Relaxed structures from a DFT study of interstitial H in amorphous In-Zn oxide (In:Zn = 1:1)

They can include metastable forms and reference structures, such as a clean host or a free molecule. Learned potentials proposed many of the starting structures, and made any amorphous part.

A periodic cell (HIn36O90Zn36, charge +1), relaxed in r2SCAN:
163
Lattice="12.6765 0 0 0 12.6765 0 0 0 12.6765" pbc="T T T"
O 12.641 1.506 0.03
O 11.793 5.002 0.129
O 11.52 9.186 0.143
Zn 12.524 10.928 0.083
Zn 1.814 1.7 0.492
O 8.652 5.009 0.56
In 1.056 5.277 0.836
O 0.894 7.434 0.798
Zn 7.109 10.242 0.83
O 5.646 6.529 0.935
In 4.284 4.905 1.18
Zn 7.622 6.425 1.341
O 3.45 9.838 1.372
Zn 10.379 4.986 1.485
O 9.685 0.34 1.616
Zn 11.646 0.973 1.634
Zn 2.422 8.203 1.621
Zn 11.931 8.046 1.742
O 8.905 9.653 1.687
O 4.926 1.196 1.772
O 10.939 3.049 1.828
O 1.782 3.26 1.791
O 12.276 11.704 1.824
In 4.059 11.881 1.755
O 2.363 0.437 1.888
O 7.527 2.372 1.925
O 6.199 11.334 2.076
O 10.472 6.796 2.229
Zn 6.749 0.591 2.301
O 3.34 6.512 2.378
In 10.333 11.096 2.453
Zn 9.408 2.134 2.627
Zn 5.282 7.32 2.635
Zn 3.35 2.244 2.728
O 0.421 5.54 2.77
O 4.648 3.815 2.957
Zn 1.03 12.46 3.03
In 0.106 3.429 3.24
O 7.457 6.955 3.201
O 11.234 9.256 3.225
Zn 6.725 3.404 3.319
In 9.224 8.239 3.28
O 12.438 1.342 3.526
O 1.678 8.56 3.454
Zn 3.281 9.578 3.739
O 5.078 8.722 3.839
Zn 11.427 6.201 3.891
In 1.934 6.369 4.034
In 6.299 10.528 4.038
O 4.046 11.397 3.957
O 11.133 4.328 4.219
O 6.7 0.062 4.258
O 8.585 2.599 4.342
Zn 0.173 9.585 4.253
O 10.238 11.992 4.345
O 8.271 9.751 4.528
O 3.212 1.659 4.606
O 0.841 11.467 4.678
O 6.492 4.512 4.805
Zn 4.572 4.606 4.809
O 1.369 4.214 4.899
O 9.746 7.019 5.001
In 4.795 0.498 5.084
In 7.88 5.965 5.132
O 0.134 6.822 5.19
In 11.818 0.334 5.318
O 3.696 6.274 5.399
In 7.938 1.109 5.651
In 10.117 3.461 5.688
In 4.791 8.096 5.912
O 2.936 9.149 5.876
In 9.493 10.904 5.934
In 2.425 11.155 6.039
In 2.093 2.699 6.057
O 6.063 9.9 6.079
Zn 11.071 7.855 6.189
O 12.49 9.204 6.156
O 10.044 1.504 6.315
Zn 0.26 5.206 6.263
Zn 7.787 8.824 6.292
O 0.634 1.304 6.389
O 6.748 7.214 6.409
O 6.043 1.583 6.486
O 3.822 3.738 6.608
Zn 1.426 8.11 6.631
O 8.806 4.756 6.71
O 4.235 11.974 6.754
O 8.047 12.099 6.959
O 11.556 4.211 7.132
O 9.537 9.132 7.082
O 11.012 11.896 7.065
O 1.545 6.163 7.461
Zn 12.174 10.456 7.52
In 3.533 5.57 7.635
H 3.777 0.197 7.672
In 6.113 11.241 7.661
O 1.253 11.433 7.737
In 4.947 2.543 7.943
Zn 7.611 3.877 7.893
Zn 10.088 5.542 8.045
O 11.387 7.058 8.015
O 4.499 7.439 7.992
In 9.858 0.645 8.23
In 1.072 0.794 8.344
O 3.423 0.953 8.334
O 5.883 4.519 8.262
O 1.58 2.927 8.463
In 6.565 7.308 8.598
O 1.705 8.67 8.635
O 8.338 2.227 8.671
Zn 0.503 7.112 8.846
O 6.522 9.448 8.826
In 12.212 3.417 8.926
O 8.578 6.743 8.903
In 10.095 8.32 9.088
O 11.723 1.344 9.185
Zn 3.605 8.66 9.221
O 11.771 9.948 9.365
O 5.994 12.18 9.541
O 10.56 4.561 9.721
O 3.538 5.011 9.745
In 1.265 10.461 9.71
Zn 7.108 1.117 9.891
O 3.464 10.571 9.879
O 9.008 12.499 9.931
O 5.354 2.286 9.987
Zn 9.324 3.124 10.13
Zn 10.399 11.065 10.191
O 1.399 12.603 10.237
In 3.666 0.011 10.251
O 9.08 9.598 10.338
In 5.619 4.45 10.419
In 2.307 3.491 10.524
O 6.265 6.482 10.516
In 7.12 10.56 10.525
O 7.767 4.202 10.706
O 0.715 6.731 10.708
O 0.294 3.698 10.848
Zn 12.374 0.654 11
Zn 11.668 5.712 11.015
In 8.475 6.164 11.045
Zn 2.691 6.448 11.007
O 10.353 7.202 11.024
O 3.766 7.999 11.139
O 3.064 1.883 11.613
O 11.168 11.975 11.707
Zn 0.337 8.3 11.8
O 1.33 10.027 11.782
O 7.166 1.285 11.914
O 9.758 2.352 11.856
Zn 5.741 7.681 11.96
O 5.869 9.632 12.048
In 3.696 9.993 11.954
In 9.219 0.282 12.16
O 8.231 11.127 12.226
O 4.289 12.161 12.202
O 2.753 4.994 12.348
In 9.535 8.945 12.338
In 5.083 1.613 12.37
Zn 11.544 3.095 12.409
O 5.529 3.735 12.504
O 7.92 7.649 12.49
In 7.781 3.218 12.654

A periodic cell (HIn36O90Zn36, charge +1), relaxed in HSE06:
163
Lattice="12.6765 0 0 0 12.6765 0 0 0 12.6765" pbc="T T T"
O 12.643 1.507 0.025
O 11.802 4.997 0.143
O 11.515 9.166 0.135
Zn 12.508 10.917 0.076
Zn 1.813 1.699 0.502
O 8.635 4.963 0.652
O 0.905 7.427 0.812
Zn 7.125 10.269 0.813
In 1.055 5.275 0.854
O 5.642 6.534 0.94
In 4.292 4.913 1.173
Zn 7.616 6.417 1.344
O 3.45 9.849 1.333
Zn 10.383 4.984 1.501
O 9.699 0.328 1.609
Zn 11.655 0.964 1.635
Zn 2.432 8.209 1.633
O 4.919 1.191 1.723
Zn 11.929 8.042 1.74
O 8.93 9.654 1.662
In 4.062 11.877 1.736
O 1.774 3.251 1.802
O 12.283 11.695 1.823
O 2.375 0.425 1.888
O 7.525 2.356 1.93
O 10.955 3.037 1.853
O 6.2 11.324 2.076
Zn 6.721 0.589 2.301
O 10.484 6.796 2.254
O 3.352 6.512 2.388
In 10.348 11.094 2.447
Zn 9.403 2.121 2.624
Zn 3.367 2.244 2.721
Zn 5.287 7.313 2.654
O 0.439 5.528 2.784
O 4.658 3.827 2.94
Zn 1.036 12.456 3.033
In 0.108 3.423 3.249
O 7.47 6.981 3.204
O 11.236 9.26 3.221
Zn 6.729 3.415 3.311
In 9.232 8.252 3.274
O 12.45 1.337 3.539
O 1.695 8.565 3.462
Zn 3.286 9.592 3.773
Zn 11.437 6.199 3.913
O 5.078 8.721 3.855
O 4.073 11.4 3.931
In 1.945 6.37 4.026
In 6.288 10.532 4.035
O 11.151 4.323 4.242
O 6.682 0.069 4.261
Zn 0.178 9.59 4.252
O 10.279 11.969 4.342
O 8.583 2.595 4.352
O 8.267 9.769 4.515
O 3.258 1.68 4.607
O 0.877 11.46 4.69
O 6.503 4.548 4.782
Zn 4.581 4.604 4.816
O 1.368 4.19 4.907
O 9.74 7.039 5
In 4.786 0.47 5.098
In 7.88 5.992 5.133
O 0.173 6.824 5.194
In 11.831 0.332 5.319
O 3.691 6.272 5.401
In 7.915 1.12 5.648
In 10.115 3.463 5.689
In 4.787 8.093 5.916
O 2.938 9.15 5.889
In 9.485 10.928 5.922
In 2.108 2.683 6.04
O 6.053 9.908 6.073
In 2.407 11.136 6.091
Zn 11.046 7.885 6.199
O 12.478 9.211 6.152
O 10.038 1.51 6.305
Zn 0.272 5.196 6.259
Zn 7.782 8.845 6.278
O 0.669 1.278 6.381
O 6.747 7.231 6.409
O 6.027 1.581 6.491
O 3.809 3.734 6.637
Zn 1.407 8.094 6.609
O 8.813 4.766 6.694
O 4.218 11.965 6.757
O 8.034 12.106 6.924
O 11.559 4.208 7.137
O 9.528 9.166 7.08
O 11.005 11.913 7.052
O 1.542 6.153 7.481
Zn 12.15 10.46 7.518
In 3.517 5.565 7.644
H 3.767 0.198 7.711
In 6.117 11.239 7.652
O 1.23 11.438 7.758
Zn 7.617 3.873 7.87
In 4.943 2.536 7.953
Zn 10.099 5.543 8.043
O 11.37 7.079 8.017
O 4.492 7.427 7.985
In 9.871 0.671 8.217
In 1.056 0.799 8.345
O 5.891 4.491 8.267
O 3.429 0.938 8.366
O 1.571 2.906 8.473
In 6.556 7.323 8.59
O 1.687 8.681 8.621
O 8.354 2.242 8.675
Zn 0.492 7.123 8.846
O 6.536 9.445 8.811
In 12.217 3.424 8.927
O 8.566 6.763 8.89
In 10.079 8.33 9.085
O 11.726 1.362 9.172
Zn 3.575 8.649 9.216
O 11.752 9.949 9.36
O 6.041 12.157 9.518
O 10.566 4.557 9.715
In 1.245 10.453 9.71
O 3.539 4.989 9.751
Zn 7.12 1.105 9.884
O 3.442 10.576 9.884
O 9.048 12.526 9.912
O 5.368 2.29 9.984
Zn 9.321 3.135 10.151
Zn 10.383 11.065 10.2
O 1.37 12.599 10.229
In 3.587 0.008 10.278
In 5.633 4.441 10.411
O 9.076 9.586 10.361
In 2.299 3.484 10.515
O 6.258 6.48 10.492
In 7.113 10.549 10.516
O 7.777 4.227 10.743
O 0.711 6.733 10.705
O 0.301 3.714 10.836
Zn 12.353 0.662 10.997
Zn 11.67 5.702 11.024
In 8.459 6.182 11.007
Zn 2.686 6.432 11.016
O 10.336 7.187 11.01
O 3.756 7.996 11.128
O 3.059 1.885 11.601
O 11.16 11.978 11.71
Zn 0.357 8.294 11.814
O 1.318 10.027 11.766
O 7.169 1.307 11.907
O 9.754 2.35 11.87
In 3.713 9.987 11.934
Zn 5.739 7.668 11.953
O 5.879 9.621 12.032
In 9.221 0.29 12.157
O 8.204 11.169 12.193
O 4.288 12.161 12.178
In 5.088 1.618 12.335
In 9.545 8.903 12.333
Zn 11.538 3.092 12.438
O 2.747 4.999 12.375
O 5.521 3.738 12.49
O 7.933 7.619 12.48
In 7.773 3.218 12.669

A periodic cell (In36O90Zn36), relaxed in r2SCAN:
162
Lattice="12.6765 0 0 0 12.6765 0 0 0 12.6765" pbc="T T T"
O 12.637 1.496 0.043
O 11.8 5.001 0.137
Zn 12.53 10.933 0.096
O 11.524 9.188 0.155
Zn 1.813 1.719 0.491
O 8.651 5.006 0.603
O 0.9 7.445 0.822
Zn 7.116 10.25 0.836
In 1.063 5.281 0.851
O 5.642 6.546 0.948
In 4.289 4.908 1.184
Zn 7.617 6.432 1.35
O 3.447 9.849 1.363
Zn 10.387 4.984 1.5
O 9.697 0.339 1.63
Zn 2.43 8.216 1.649
Zn 11.66 0.973 1.652
O 4.923 1.205 1.733
O 8.919 9.658 1.692
In 4.061 11.892 1.741
O 10.945 3.037 1.823
O 1.763 3.265 1.814
Zn 11.936 8.055 1.761
O 12.293 11.702 1.845
O 2.36 0.444 1.892
O 7.532 2.374 1.94
O 6.209 11.345 2.076
O 10.471 6.806 2.235
Zn 6.73 0.604 2.297
O 3.336 6.515 2.395
In 10.346 11.098 2.467
Zn 9.413 2.137 2.633
Zn 5.26 7.337 2.644
Zn 3.351 2.239 2.718
O 0.418 5.55 2.781
O 4.645 3.813 2.96
Zn 1.049 12.466 3.061
In 0.095 3.435 3.25
O 7.454 6.974 3.208
O 11.248 9.261 3.249
Zn 6.72 3.407 3.323
In 9.224 8.25 3.289
O 1.688 8.569 3.483
O 12.442 1.343 3.55
O 5.056 8.734 3.849
Zn 3.261 9.626 3.794
Zn 11.42 6.204 3.898
O 4.072 11.421 3.934
In 1.925 6.375 4.055
In 6.266 10.556 4.055
O 11.086 4.33 4.179
O 6.688 0.091 4.264
O 8.587 2.598 4.347
Zn 0.189 9.605 4.285
O 10.257 11.986 4.361
O 8.261 9.769 4.523
O 3.21 1.679 4.601
O 0.886 11.471 4.713
O 6.484 4.524 4.798
Zn 4.561 4.581 4.826
O 1.332 4.223 4.92
O 9.737 7.027 5.013
In 4.803 0.551 5.134
In 7.872 5.973 5.13
O 0.108 6.822 5.198
In 11.832 0.329 5.346
O 3.693 6.273 5.401
In 7.945 1.109 5.657
In 10.107 3.473 5.682
In 4.78 8.095 5.918
O 2.947 9.197 5.912
In 9.477 10.908 5.943
In 2.077 2.706 6.064
O 6.071 9.879 6.086
In 2.477 11.232 6.12
Zn 11.083 7.851 6.195
O 12.494 9.206 6.18
O 10.061 1.512 6.316
Zn 0.26 5.226 6.304
Zn 7.783 8.823 6.286
O 0.664 1.268 6.41
O 6.741 7.209 6.417
O 6.087 1.7 6.494
O 3.82 3.724 6.597
O 8.764 4.741 6.706
Zn 1.448 8.152 6.666
O 4.295 12.011 6.742
O 8.025 12.1 6.957
O 11.509 4.247 7.125
O 9.531 9.129 7.08
O 10.993 11.89 7.077
O 1.564 6.202 7.456
Zn 12.182 10.475 7.53
In 3.542 5.54 7.643
In 6.065 11.246 7.659
Zn 7.509 3.775 7.765
O 1.241 11.449 7.77
In 4.864 2.457 7.995
Zn 10.038 5.548 8.044
O 11.38 7.049 8.025
O 4.49 7.425 7.999
In 9.875 0.66 8.238
O 5.833 4.467 8.264
In 1.156 0.837 8.382
O 1.487 3.065 8.375
O 3.305 1.168 8.553
In 6.56 7.322 8.601
O 8.35 2.23 8.66
O 1.686 8.674 8.666
O 6.502 9.452 8.832
In 12.156 3.427 8.924
O 8.575 6.766 8.907
Zn 0.498 7.105 8.855
In 10.103 8.332 9.087
O 11.732 1.349 9.186
Zn 3.59 8.637 9.231
O 11.756 9.95 9.371
O 6.01 12.175 9.555
O 10.538 4.587 9.733
In 1.256 10.476 9.729
O 3.53 4.99 9.756
Zn 7.143 1.108 9.909
O 3.466 10.541 9.872
O 9.014 12.513 9.938
O 5.437 2.275 10.044
Zn 9.297 3.142 10.125
Zn 10.392 11.072 10.201
In 3.724 12.651 10.173
O 9.074 9.599 10.337
O 1.377 12.586 10.272
In 2.294 3.432 10.443
In 5.632 4.44 10.417
O 6.261 6.484 10.513
In 7.117 10.555 10.529
O 7.772 4.22 10.74
O 0.711 6.723 10.72
O 0.289 3.664 10.843
Zn 12.371 0.653 11.005
Zn 11.661 5.717 11.027
In 8.474 6.178 11.044
Zn 2.693 6.422 11.017
O 10.352 7.214 11.032
O 3.759 7.988 11.151
O 3.055 1.937 11.655
O 11.161 11.972 11.722
O 9.762 2.362 11.848
Zn 0.347 8.295 11.816
O 1.328 10.021 11.795
O 7.191 1.272 11.949
Zn 5.729 7.678 11.961
In 3.692 9.998 11.95
O 5.871 9.63 12.056
In 9.222 0.289 12.176
O 8.242 11.121 12.226
O 4.276 12.163 12.166
In 5.077 1.624 12.323
In 9.539 8.953 12.341
Zn 11.554 3.092 12.401
O 2.758 5.008 12.376
O 5.547 3.75 12.516
O 7.922 7.652 12.495
In 7.781 3.221 12.67

A periodic cell (HIn36O90Zn36, charge -1), relaxed in r2SCAN:
163
Lattice="12.6765 0 0 0 12.6765 0 0 0 12.6765" pbc="T T T"
In 7.766 3.255 0.003
O 12.618 1.511 0.095
O 11.861 4.963 0.091
Zn 12.532 10.954 0.123
O 11.532 9.206 0.182
Zn 1.801 1.76 0.489
O 8.657 5.047 0.604
Zn 7.034 10.302 0.807
In 1.095 5.288 0.877
O 0.897 7.463 0.885
O 5.665 6.627 1.006
In 4.35 4.983 1.163
Zn 7.64 6.464 1.407
O 3.49 9.817 1.422
Zn 10.419 5.031 1.456
O 9.656 0.379 1.641
Zn 11.618 0.996 1.677
Zn 2.433 8.217 1.728
O 2.307 0.4 1.813
O 4.905 1.195 1.849
O 10.937 3.09 1.828
O 1.74 3.269 1.83
Zn 11.937 8.088 1.799
O 8.882 9.708 1.76
In 4.011 11.884 1.797
O 7.509 2.399 1.949
O 12.249 11.733 1.858
O 6.15 11.331 2.128
O 10.47 6.832 2.234
Zn 6.766 0.604 2.37
O 3.35 6.559 2.48
In 10.318 11.145 2.487
Zn 9.391 2.218 2.62
Zn 3.331 2.362 2.725
Zn 5.23 7.394 2.704
O 0.411 5.55 2.797
O 4.63 3.937 2.95
Zn 1.029 12.505 3.047
O 7.463 7.04 3.243
In 0.078 3.454 3.276
In 9.253 8.301 3.346
O 11.247 9.302 3.276
Zn 6.696 3.302 3.528
O 12.416 1.37 3.567
O 1.704 8.574 3.57
Zn 11.397 6.179 3.915
O 5.059 8.8 3.916
Zn 3.25 9.666 3.91
O 3.939 11.524 4.048
In 1.9 6.386 4.115
In 6.39 10.511 4.09
O 11.08 4.309 4.228
H 5.693 2.183 4.273
Zn 0.187 9.599 4.331
O 6.832 12.622 4.315
O 8.58 2.625 4.364
O 10.213 12.017 4.39
O 3.023 1.633 4.503
O 8.274 9.716 4.664
O 0.826 11.464 4.661
In 4.846 0.697 4.812
Zn 4.555 4.674 4.777
O 1.333 4.249 4.955
O 6.499 4.637 4.966
O 9.818 7.053 5.018
In 7.899 6.173 5.173
O 0.075 6.795 5.219
In 11.832 0.351 5.35
O 3.722 6.314 5.457
In 8.059 1.064 5.646
In 10.045 3.527 5.745
In 2.079 2.704 6.048
In 4.765 8.221 5.999
O 2.981 9.445 5.988
In 9.549 10.847 5.96
In 2.477 11.583 6.019
O 5.95 10.079 6.125
O 12.537 9.183 6.228
O 0.946 0.965 6.318
O 10.16 1.532 6.314
Zn 11.142 7.808 6.262
Zn 0.274 5.243 6.382
O 6.75 7.398 6.423
O 3.92 3.584 6.643
O 6.501 2.041 6.707
O 8.68 4.808 6.701
Zn 1.563 8.296 6.765
Zn 7.67 9.069 6.798
O 4.382 12.63 6.76
Zn 6.892 3.947 6.916
O 8.109 12.098 6.993
O 11.053 11.887 7.083
O 11.463 4.291 7.169
O 9.596 9.134 7.174
O 1.657 6.233 7.449
Zn 12.255 10.485 7.548
In 3.666 5.517 7.636
In 6.079 11.425 7.658
In 4.777 1.963 7.843
O 1.359 11.406 7.805
O 4.47 7.54 8.026
O 1.364 3.046 8.128
O 5.839 5.045 8.148
Zn 9.951 5.52 8.1
O 11.399 7.011 8.095
In 9.838 0.596 8.26
In 1.031 0.768 8.386
In 6.527 7.104 8.573
O 1.693 8.651 8.749
O 6.743 9.519 8.668
O 8.502 2.12 8.761
O 3.093 1.323 8.915
In 12.127 3.421 8.945
Zn 0.546 7.042 8.86
O 8.589 6.783 8.965
In 10.138 8.312 9.147
O 11.728 1.308 9.168
Zn 3.588 8.642 9.312
O 11.808 9.949 9.39
O 5.988 12.264 9.549
O 3.508 4.913 9.746
Zn 7.121 1.245 9.849
O 5.459 2.412 9.775
O 10.585 4.605 9.807
In 1.256 10.442 9.785
O 3.463 10.56 9.954
O 8.996 12.333 9.956
Zn 9.279 3.186 10.099
In 2.418 3.163 10.152
Zn 10.462 11.042 10.244
In 5.672 4.442 10.28
O 1.291 12.542 10.333
O 9.136 9.573 10.419
In 7.248 10.638 10.443
In 3.533 12.645 10.419
O 6.258 6.49 10.581
O 0.457 3.403 10.77
O 7.774 4.246 10.761
O 0.718 6.71 10.751
Zn 12.333 0.717 11.042
Zn 11.644 5.787 11.046
Zn 2.709 6.335 10.999
In 8.452 6.206 11.104
O 10.336 7.225 11.113
O 3.742 7.954 11.195
O 3.127 1.89 11.701
O 11.16 12 11.76
O 7.14 1.313 11.902
O 9.742 2.368 11.863
Zn 0.383 8.287 11.866
O 1.348 10.019 11.862
Zn 5.76 7.71 11.988
O 5.904 9.662 11.956
In 3.729 9.951 12.011
In 9.199 0.303 12.16
O 8.226 11.143 12.269
O 4.314 12.123 12.285
Zn 11.537 3.081 12.406
In 9.531 8.98 12.423
In 5.103 1.627 12.459
O 5.55 3.749 12.48
O 2.805 5.081 12.462
O 7.916 7.69 12.558

A periodic cell (HIn36O90Zn36, charge -1), relaxed in HSE06:
163
Lattice="12.6765 0 0 0 12.6765 0 0 0 12.6765" pbc="T T T"
In 7.749 3.252 0.009
O 12.612 1.521 0.088
O 11.866 4.959 0.097
Zn 12.523 10.943 0.115
O 11.524 9.189 0.172
Zn 1.791 1.768 0.5
O 8.641 5.021 0.635
Zn 7.04 10.33 0.796
In 1.087 5.289 0.892
O 0.9 7.459 0.895
O 5.663 6.63 1.013
In 4.359 4.991 1.167
Zn 7.637 6.461 1.407
O 3.487 9.826 1.389
Zn 10.41 5.035 1.458
O 9.676 0.365 1.632
Zn 11.629 0.977 1.675
Zn 2.437 8.22 1.737
O 8.911 9.705 1.74
O 2.312 0.397 1.814
O 4.895 1.188 1.824
O 10.935 3.096 1.848
O 1.73 3.268 1.84
Zn 11.931 8.084 1.794
In 4.006 11.881 1.787
O 7.507 2.389 1.949
O 12.261 11.717 1.86
O 6.145 11.321 2.14
O 10.474 6.828 2.252
Zn 6.735 0.61 2.385
O 3.36 6.565 2.5
In 10.337 11.135 2.481
Zn 9.386 2.196 2.616
Zn 3.333 2.368 2.735
Zn 5.23 7.391 2.718
O 0.422 5.543 2.807
O 4.629 3.945 2.942
Zn 1.035 12.51 3.057
O 7.486 7.046 3.247
In 0.077 3.452 3.285
In 9.263 8.31 3.346
O 11.254 9.297 3.273
Zn 6.706 3.298 3.534
O 12.415 1.37 3.568
O 1.719 8.576 3.579
Zn 11.397 6.172 3.934
O 5.074 8.803 3.929
Zn 3.265 9.664 3.925
O 3.935 11.527 4.037
In 1.902 6.388 4.111
In 6.397 10.515 4.098
H 5.676 2.165 4.264
O 11.098 4.299 4.255
Zn 0.195 9.61 4.33
O 6.815 12.625 4.33
O 8.579 2.617 4.369
O 10.258 11.985 4.381
O 3.033 1.646 4.516
O 8.282 9.733 4.648
O 0.861 11.467 4.676
In 4.826 0.678 4.815
Zn 4.56 4.677 4.777
O 1.34 4.24 4.955
O 6.505 4.654 4.957
O 9.815 7.067 5.019
In 7.904 6.183 5.172
O 0.094 6.795 5.222
In 11.828 0.357 5.347
O 3.721 6.315 5.462
In 8.026 1.086 5.658
In 10.047 3.52 5.752
In 2.075 2.702 6.049
In 4.777 8.217 6.003
O 2.999 9.439 5.998
In 9.541 10.867 5.951
In 2.488 11.551 6.039
O 5.956 10.08 6.127
O 12.544 9.188 6.225
O 0.907 0.997 6.32
O 10.14 1.529 6.303
Zn 11.144 7.822 6.265
Zn 0.284 5.237 6.378
O 6.757 7.398 6.423
O 6.484 2.054 6.718
O 3.906 3.58 6.669
O 8.687 4.809 6.683
Zn 1.564 8.289 6.756
Zn 7.676 9.067 6.806
O 4.377 12.619 6.757
Zn 6.883 3.965 6.906
O 8.104 12.106 6.966
O 11.044 11.899 7.073
O 11.469 4.285 7.173
O 9.6 9.162 7.171
O 1.663 6.225 7.464
Zn 12.242 10.494 7.538
In 3.664 5.518 7.642
In 6.098 11.42 7.649
In 4.761 1.956 7.846
O 1.354 11.42 7.802
O 4.473 7.541 8.02
O 1.371 3.032 8.124
O 5.832 5.057 8.149
Zn 9.958 5.516 8.101
O 11.386 7.025 8.098
In 9.846 0.608 8.253
In 1.023 0.774 8.372
In 6.521 7.102 8.569
O 1.692 8.661 8.737
O 6.757 9.503 8.666
O 8.516 2.117 8.771
O 3.09 1.305 8.927
In 12.14 3.421 8.941
Zn 0.541 7.056 8.859
O 8.581 6.789 8.956
In 10.121 8.314 9.141
O 11.731 1.322 9.153
Zn 3.58 8.648 9.307
O 11.81 9.946 9.379
O 6.063 12.238 9.522
Zn 7.119 1.245 9.841
O 5.459 2.423 9.752
O 10.596 4.588 9.799
O 3.512 4.9 9.754
In 1.245 10.437 9.774
O 9.044 12.338 9.944
O 3.445 10.58 9.962
In 2.421 3.156 10.129
Zn 9.276 3.186 10.119
In 5.676 4.439 10.271
Zn 10.475 11.035 10.253
O 1.255 12.538 10.316
O 9.144 9.567 10.434
In 7.259 10.631 10.432
In 3.43 12.653 10.467
O 6.256 6.485 10.569
O 0.48 3.41 10.746
O 0.714 6.711 10.745
O 7.772 4.256 10.777
Zn 12.312 0.735 11.033
Zn 11.643 5.776 11.047
Zn 2.706 6.327 11.009
In 8.438 6.21 11.085
O 10.318 7.205 11.099
O 3.742 7.958 11.184
O 3.122 1.895 11.697
O 1.339 10.02 11.839
O 11.162 12.006 11.766
O 7.126 1.33 11.897
O 9.725 2.359 11.879
Zn 0.4 8.284 11.874
O 5.915 9.659 11.945
Zn 5.763 7.705 11.984
In 3.75 9.95 11.993
In 9.203 0.301 12.151
O 8.209 11.17 12.245
O 4.299 12.127 12.275
In 5.097 1.629 12.447
In 9.536 8.948 12.418
Zn 11.504 3.079 12.457
O 5.537 3.748 12.473
O 2.803 5.115 12.504
O 7.925 7.67 12.548

A periodic cell (HIn36O90Zn36, charge +1), relaxed in r2SCAN:
163
Lattice="12.6765 0 0 0 12.6765 0 0 0 12.6765" pbc="T T T"
O 12.609 1.547 0.059
O 11.84 4.991 0.124
Zn 12.511 10.957 0.11
O 11.513 9.211 0.213
Zn 1.775 1.801 0.483
O 8.655 5.048 0.608
In 1.092 5.308 0.867
O 0.875 7.476 0.912
Zn 7.084 10.257 0.928
O 5.657 6.646 1.029
In 4.36 4.993 1.156
Zn 7.613 6.461 1.371
Zn 10.396 5.021 1.474
O 3.435 9.865 1.492
O 9.62 0.394 1.638
Zn 11.593 1.036 1.643
Zn 2.417 8.216 1.747
O 4.954 1.247 1.839
O 10.936 3.07 1.815
O 1.756 3.306 1.824
Zn 11.913 8.106 1.816
O 8.873 9.688 1.792
O 12.22 11.771 1.826
In 4.048 11.937 1.801
O 2.35 0.505 1.871
O 7.526 2.431 1.928
O 6.21 11.383 2.17
Zn 6.822 0.617 2.275
O 10.457 6.827 2.303
O 3.363 6.557 2.489
In 10.305 11.162 2.469
Zn 9.391 2.232 2.633
Zn 3.35 2.359 2.633
Zn 5.206 7.416 2.732
O 0.46 5.558 2.814
O 4.747 3.919 2.931
Zn 1.002 12.495 2.967
O 7.456 6.975 3.243
In 0.082 3.474 3.268
In 9.217 8.287 3.348
O 11.196 9.313 3.308
Zn 6.693 3.414 3.37
O 12.448 1.399 3.554
O 1.709 8.566 3.592
Zn 11.469 6.191 3.857
Zn 3.251 9.718 3.872
O 5.084 8.839 3.954
O 3.983 11.575 3.97
In 1.927 6.409 4.141
O 11.02 4.356 4.152
In 6.311 10.621 4.154
O 6.745 0.152 4.3
Zn 0.166 9.55 4.327
O 10.175 12.091 4.346
O 8.536 2.677 4.353
O 3.354 2.006 4.54
O 0.725 11.456 4.575
O 8.211 9.768 4.714
Zn 4.466 4.59 4.794
In 4.836 0.718 4.898
O 1.3 4.237 4.983
O 6.412 4.472 4.988
In 7.795 6.011 5.1
O 0.015 6.789 5.212
O 9.597 7.226 5.207
In 11.851 0.384 5.307
O 3.731 6.303 5.45
In 8.071 1.122 5.648
In 10.061 3.563 5.712
In 9.617 10.904 5.919
In 4.777 8.317 6.024
O 2.943 9.461 5.958
In 2.223 11.51 6.034
In 2.091 2.728 6.091
O 12.601 9.2 6.247
O 5.656 10.393 6.178
O 1.075 0.904 6.259
O 10.186 1.573 6.269
Zn 11.25 7.774 6.275
Zn 8.291 8.483 6.318
Zn 0.285 5.257 6.403
O 6.745 7.414 6.365
O 6.222 1.928 6.457
H 4.614 11.587 6.533
O 8.635 4.774 6.667
O 4.084 12.44 6.667
O 3.883 3.621 6.763
Zn 1.607 8.313 6.827
Zn 6.862 3.881 6.929
O 11.118 11.951 7.044
O 8.237 12.148 6.961
O 11.446 4.323 7.153
O 9.748 9.269 7.221
O 1.651 6.263 7.443
In 3.676 5.572 7.645
Zn 12.153 10.442 7.593
In 6.633 11.078 7.821
O 1.247 11.391 7.868
In 4.783 2.052 7.952
O 4.473 7.572 8.007
O 1.328 3.002 8.146
O 5.866 5.035 8.147
Zn 9.939 5.534 8.078
O 11.414 7.021 8.113
In 9.892 0.665 8.23
In 1.025 0.77 8.377
O 8.41 2.147 8.606
In 6.55 7.157 8.557
O 1.731 8.65 8.794
O 3.114 1.3 8.91
In 12.105 3.46 8.946
O 8.617 6.812 8.907
Zn 0.558 7.054 8.89
O 6.648 9.328 8.934
O 11.741 1.35 9.16
In 10.164 8.323 9.194
Zn 3.646 8.692 9.338
O 11.779 9.94 9.444
O 6.171 12.139 9.53
O 3.518 4.926 9.747
O 5.529 2.38 9.84
O 10.538 4.605 9.789
In 1.234 10.43 9.812
Zn 7.196 1.14 9.854
Zn 9.213 3.171 10.007
O 3.443 10.582 10.027
O 9.072 12.472 9.953
In 2.38 3.215 10.176
Zn 10.413 11.073 10.241
In 5.68 4.463 10.283
O 1.251 12.556 10.344
O 9.101 9.608 10.42
In 3.421 12.659 10.485
O 6.272 6.507 10.567
O 7.779 4.264 10.734
In 7.119 10.516 10.661
O 0.43 3.545 10.77
O 0.713 6.718 10.776
Zn 12.283 0.712 11.035
Zn 11.644 5.764 11.044
Zn 2.71 6.359 11.004
In 8.455 6.221 11.075
O 10.341 7.227 11.114
O 3.752 7.969 11.214
O 3.105 1.917 11.693
O 9.741 2.389 11.793
O 11.142 11.995 11.774
O 7.163 1.306 11.915
Zn 0.361 8.285 11.887
O 1.331 10.018 11.891
Zn 5.72 7.683 11.992
In 3.675 9.95 12.075
In 9.199 0.316 12.159
O 5.845 9.634 12.158
O 8.231 11.137 12.329
O 4.324 12.158 12.301
In 5.115 1.654 12.415
Zn 11.516 3.117 12.366
In 9.53 8.989 12.414
O 5.562 3.769 12.464
O 2.809 5.095 12.461
O 7.922 7.698 12.545
In 7.794 3.262 12.637
